Relaxed point defects in GaN (P63mc)

Each is one defect in a periodic cell, named by the atoms that it adds and removes. Nearby atoms may have rearranged, and its site needn't be the most stable one. Unless it was free, the lattice is the bulk crystal's, which may come from another functional.

Ag in place of one Ga atom (AgGa35N36, charge -2), relaxed in r2SCAN:
72
Lattice="9.5494 0 0 4.7747 8.27 0 0 0 10.3666" pbc="T T T"
Ag 9.58 1.865 0.136
N 6.369 1.833 1.95
N 4.777 4.592 1.947
N 9.552 7.349 1.941
N 3.185 1.832 1.952
N 7.963 4.594 1.953
N 11.14 4.594 1.952
N 6.371 7.351 1.954
N 12.733 7.352 1.951
N 9.552 1.833 2.339
Ga 1.601 0.913 2.624
Ga 4.778 0.918 2.571
Ga 7.954 0.914 2.622
Ga 3.178 3.669 2.573
Ga 6.376 3.669 2.574
Ga 9.552 3.68 2.622
Ga 4.777 6.438 2.574
Ga 7.96 6.43 2.572
Ga 11.144 6.43 2.571
N 4.782 0.916 4.529
N 3.193 3.678 4.529
N 6.369 3.677 4.529
N 4.78 6.431 4.529
N 7.966 6.435 4.528
N 11.145 6.436 4.528
N 1.631 0.902 4.59
N 7.934 0.903 4.588
N 9.557 3.715 4.588
Ga 9.557 1.84 5.141
Ga 3.202 1.841 5.187
Ga 6.362 1.84 5.187
Ga 4.781 4.596 5.178
Ga 7.957 4.605 5.185
Ga 11.155 4.606 5.186
Ga 6.376 7.342 5.187
Ga 12.734 7.343 5.188
Ga 9.555 7.352 5.183
N 3.203 1.849 7.118
N 6.35 1.848 7.117
N 9.552 1.836 7.104
N 4.777 4.592 7.128
N 7.939 4.602 7.115
N 11.164 4.601 7.116
N 6.366 7.326 7.116
N 9.552 7.349 7.136
N 12.737 7.327 7.118
Ga 1.599 0.913 7.76
Ga 4.777 0.923 7.799
Ga 7.955 0.914 7.761
Ga 3.184 3.673 7.778
Ga 6.37 3.672 7.777
Ga 9.551 3.681 7.758
Ga 4.777 6.432 7.778
Ga 7.955 6.428 7.799
Ga 11.148 6.427 7.8
N 1.798 0.802 9.615
N 7.786 0.816 9.619
N 9.554 3.919 9.61
N 4.785 0.931 9.739
N 3.196 3.68 9.727
N 6.368 3.681 9.726
N 4.782 6.428 9.726
N 7.959 6.432 9.736
N 11.159 6.433 9.739
Ga 3.175 1.826 10.35
Ga 6.396 1.827 10.348
Ga 11.13 4.591 10.35
Ga 9.557 7.352 10.341
Ga 12.74 7.378 10.349
Ga 4.781 4.597 10.357
Ga 7.982 4.59 10.35
Ga 6.376 7.372 10.351

Ag in place of one Ga atom (AgGa35N36, atomic moments summing to 1.6 μB), loosely relaxed in r2SCAN:
72
Lattice="9.5494 0 0 4.7747 8.27 0 0 0 10.3666" pbc="T T T"
Ga 6.367 1.849 0.006
Ag 9.573 1.821 0.032
Ga 7.947 4.615 0.016
Ga 11.165 4.608 0.016
Ga 12.743 7.321 0.005
N 3.182 1.841 1.946
N 4.775 4.596 1.949
N 6.365 7.363 1.948
N 9.552 7.356 1.946
N 6.369 1.843 1.952
N 7.954 4.61 1.963
N 11.145 4.608 1.962
N 12.738 7.364 1.953
N 9.539 1.888 2.178
Ga 1.6 0.924 2.607
Ga 4.774 0.922 2.581
Ga 7.944 0.924 2.624
Ga 3.183 3.679 2.59
Ga 6.368 3.682 2.594
Ga 9.547 3.728 2.643
Ga 4.778 6.435 2.585
Ga 7.958 6.447 2.589
Ga 11.144 6.445 2.591
N 4.782 0.921 4.531
N 3.19 3.682 4.539
N 6.372 3.681 4.543
N 4.78 6.43 4.532
N 7.966 6.438 4.538
N 11.147 6.439 4.54
N 1.604 0.919 4.561
N 7.957 0.918 4.575
N 9.556 3.704 4.589
Ga 3.198 1.845 5.173
Ga 6.364 1.845 5.181
Ga 9.558 1.849 5.176
Ga 4.78 4.597 5.183
Ga 7.956 4.607 5.192
Ga 11.156 4.607 5.192
Ga 6.371 7.345 5.171
Ga 12.74 7.344 5.177
Ga 9.555 7.356 5.181
N 3.201 1.84 7.113
N 6.362 1.839 7.125
N 9.558 1.826 7.139
N 4.778 4.584 7.135
N 7.955 4.59 7.137
N 11.152 4.59 7.137
N 6.369 7.32 7.108
N 9.554 7.345 7.133
N 12.739 7.326 7.119
Ga 1.619 0.891 7.726
Ga 7.953 0.899 7.724
Ga 4.778 0.914 7.768
Ga 3.187 3.666 7.773
Ga 6.37 3.67 7.775
Ga 9.553 3.672 7.759
Ga 4.781 6.422 7.767
Ga 7.961 6.426 7.775
Ga 11.145 6.425 7.773
N 1.761 0.799 9.623
N 7.821 0.818 9.644
N 4.791 0.918 9.72
N 3.188 3.671 9.728
N 6.374 3.676 9.729
N 9.55 3.855 9.69
N 4.784 6.422 9.724
N 7.974 6.428 9.721
N 11.146 6.433 9.724
Ga 3.194 1.834 10.361
Ga 4.779 4.588 10.365
Ga 6.384 7.327 10.36
Ga 9.554 7.35 10.36

Ag in place of one Ga atom (AgGa35N36, charge +2, atomic moments summing to 1.5 μB), loosely relaxed in r2SCAN:
72
Lattice="9.5494 0 0 4.7747 8.27 0 0 0 10.3666" pbc="T T T"
Ga 3.227 1.873 0.021
Ga 6.338 1.868 0.019
Ga 4.787 4.602 0.004
Ga 7.937 4.624 0.016
Ga 11.191 4.614 0.02
Ga 6.383 7.314 0.016
Ga 12.742 7.31 0.019
Ga 9.555 7.353 0.004
N 4.78 4.592 1.949
N 9.554 7.35 1.947
N 3.191 1.838 1.954
N 6.369 1.838 1.953
N 7.961 4.594 1.954
N 11.149 4.593 1.954
N 6.372 7.346 1.954
N 12.738 7.347 1.954
N 9.557 1.834 2.12
Ga 1.635 0.891 2.619
Ga 4.779 0.911 2.596
Ga 7.921 0.892 2.624
Ga 3.192 3.675 2.601
Ga 6.366 3.677 2.599
Ga 9.552 3.718 2.62
Ga 4.78 6.424 2.598
Ga 7.966 6.431 2.597
Ga 11.139 6.431 2.595
N 4.782 0.92 4.54
N 3.194 3.681 4.543
N 6.373 3.681 4.543
N 4.784 6.433 4.542
N 7.966 6.436 4.542
N 11.148 6.437 4.539
N 1.603 0.92 4.56
N 7.962 0.919 4.563
N 9.557 3.685 4.561
Ga 3.202 1.849 5.177
Ga 6.366 1.849 5.178
Ga 9.559 1.843 5.181
Ga 4.784 4.6 5.187
Ga 7.958 4.604 5.182
Ga 11.161 4.604 5.179
Ga 6.375 7.346 5.181
Ga 12.742 7.343 5.178
Ga 9.558 7.356 5.182
N 3.191 1.842 7.126
N 6.357 1.842 7.126
N 9.548 1.833 7.145
N 4.777 4.592 7.135
N 7.951 4.596 7.13
N 11.151 4.595 7.127
N 6.367 7.341 7.13
N 9.551 7.349 7.132
N 12.735 7.337 7.125
Ga 1.605 0.91 7.723
Ga 7.938 0.904 7.716
Ga 9.55 3.686 7.723
Ga 4.774 0.913 7.76
Ga 3.188 3.674 7.769
Ga 6.365 3.674 7.771
Ga 4.776 6.425 7.769
Ga 7.961 6.43 7.767
Ga 11.138 6.428 7.761
N 7.818 0.838 9.664
N 1.735 0.85 9.672
N 4.778 0.915 9.715
N 3.198 3.683 9.723
N 6.375 3.681 9.725
N 9.561 3.837 9.664
N 4.784 6.437 9.724
N 7.972 6.439 9.717
N 11.141 6.435 9.716
Ag 9.533 1.827 10.361

Ag in place of one Ga atom (AgGa35N36, charge -1, atomic moments summing to 0.8 μB), relaxed in r2SCAN:
72
Lattice="9.5494 0 0 4.7747 8.27 0 0 0 10.3666" pbc="T T T"
Ag 9.547 1.828 0.083
N 3.188 1.831 1.95
N 6.378 1.834 1.949
N 4.776 4.592 1.949
N 9.554 7.351 1.944
N 7.963 4.597 1.955
N 11.141 4.598 1.95
N 6.372 7.35 1.956
N 12.739 7.358 1.951
N 9.565 1.844 2.272
Ga 1.606 0.91 2.632
Ga 4.782 0.918 2.577
Ga 7.964 0.919 2.63
Ga 3.179 3.671 2.58
Ga 6.375 3.675 2.582
Ga 9.552 3.689 2.63
Ga 4.78 6.435 2.582
Ga 7.962 6.432 2.582
Ga 11.147 6.434 2.577
N 4.784 0.919 4.531
N 3.191 3.678 4.533
N 6.37 3.679 4.534
N 4.781 6.431 4.534
N 7.967 6.436 4.534
N 11.147 6.437 4.531
N 1.628 0.905 4.588
N 7.944 0.909 4.587
N 9.557 3.712 4.587
Ga 9.563 1.845 5.146
Ga 3.202 1.842 5.186
Ga 6.363 1.843 5.182
Ga 4.779 4.595 5.18
Ga 7.957 4.605 5.186
Ga 11.155 4.606 5.186
Ga 6.376 7.343 5.186
Ga 12.737 7.343 5.182
Ga 9.556 7.353 5.179
N 3.199 1.844 7.124
N 6.353 1.846 7.121
N 9.556 1.839 7.113
N 4.773 4.589 7.132
N 7.94 4.6 7.119
N 11.158 4.599 7.123
N 6.365 7.327 7.119
N 9.552 7.348 7.133
N 12.737 7.33 7.121
Ga 1.6 0.908 7.749
Ga 7.959 0.916 7.717
Ga 4.775 0.919 7.78
Ga 3.181 3.672 7.778
Ga 6.368 3.676 7.774
Ga 9.547 3.686 7.755
Ga 4.779 6.427 7.774
Ga 7.956 6.428 7.788
Ga 11.145 6.427 7.781
N 1.76 0.801 9.634
N 7.822 0.834 9.618
N 9.536 3.883 9.634
N 4.793 0.923 9.728
N 3.185 3.675 9.73
N 6.368 3.684 9.727
N 4.784 6.426 9.727
N 7.965 6.437 9.729
N 11.156 6.444 9.728
Ga 3.181 1.829 10.359
Ga 6.379 1.85 10.362
Ga 4.775 4.592 10.363
Ga 7.969 4.609 10.362
Ga 11.131 4.597 10.358
Ga 6.383 7.347 10.364
Ga 9.554 7.35 10.354
Ga 12.749 7.35 10.363

Ag in place of one Ga atom (AgGa35N36, charge +1, atomic moments summing to 2.4 μB), loosely relaxed in r2SCAN:
72
Lattice="9.5494 0 0 4.7747 8.27 0 0 0 10.3666" pbc="T T T"
Ag 9.541 1.834 0.005
Ga 3.226 1.868 0.018
Ga 6.336 1.863 0.015
Ga 4.786 4.601 0.001
Ga 7.937 4.621 0.011
Ga 11.186 4.613 0.016
Ga 6.381 7.314 0.013
Ga 12.738 7.311 0.015
Ga 9.553 7.351 0.001
N 4.78 4.593 1.948
N 9.554 7.35 1.948
N 3.191 1.839 1.955
N 6.368 1.838 1.954
N 7.962 4.593 1.953
N 11.149 4.592 1.955
N 6.372 7.347 1.954
N 12.737 7.346 1.954
N 9.555 1.832 2.136
Ga 1.636 0.894 2.622
Ga 4.78 0.912 2.595
Ga 7.923 0.894 2.624
Ga 3.194 3.677 2.599
Ga 6.368 3.677 2.597
Ga 9.554 3.717 2.622
Ga 4.781 6.426 2.596
Ga 7.968 6.432 2.594
Ga 11.141 6.432 2.594
N 4.781 0.919 4.54
N 3.193 3.68 4.543
N 6.372 3.68 4.542
N 4.783 6.433 4.542
N 7.965 6.435 4.541
N 11.147 6.436 4.54
N 1.603 0.919 4.565
N 7.96 0.919 4.566
N 9.556 3.684 4.565
Ga 3.199 1.847 5.178
Ga 6.363 1.846 5.178
Ga 9.556 1.84 5.183
Ga 4.782 4.598 5.184
Ga 7.955 4.602 5.181
Ga 11.158 4.602 5.179
Ga 6.373 7.343 5.18
Ga 12.739 7.341 5.178
Ga 9.556 7.353 5.181
N 3.191 1.843 7.126
N 6.358 1.844 7.126
N 9.549 1.834 7.149
N 4.778 4.593 7.135
N 7.952 4.597 7.129
N 11.153 4.595 7.127
N 6.368 7.342 7.129
N 9.553 7.35 7.132
N 12.736 7.338 7.125
Ga 1.607 0.912 7.724
Ga 7.941 0.907 7.72
Ga 9.553 3.689 7.723
Ga 4.776 0.916 7.76
Ga 3.19 3.677 7.767
Ga 6.367 3.676 7.768
Ga 4.778 6.428 7.767
Ga 7.963 6.432 7.766
Ga 11.142 6.43 7.761
N 1.747 0.846 9.67
N 7.806 0.832 9.663
N 4.778 0.915 9.717
N 3.198 3.683 9.723
N 6.374 3.68 9.724
N 9.564 3.847 9.662
N 4.784 6.437 9.724
N 7.971 6.437 9.717
N 11.141 6.435 9.717
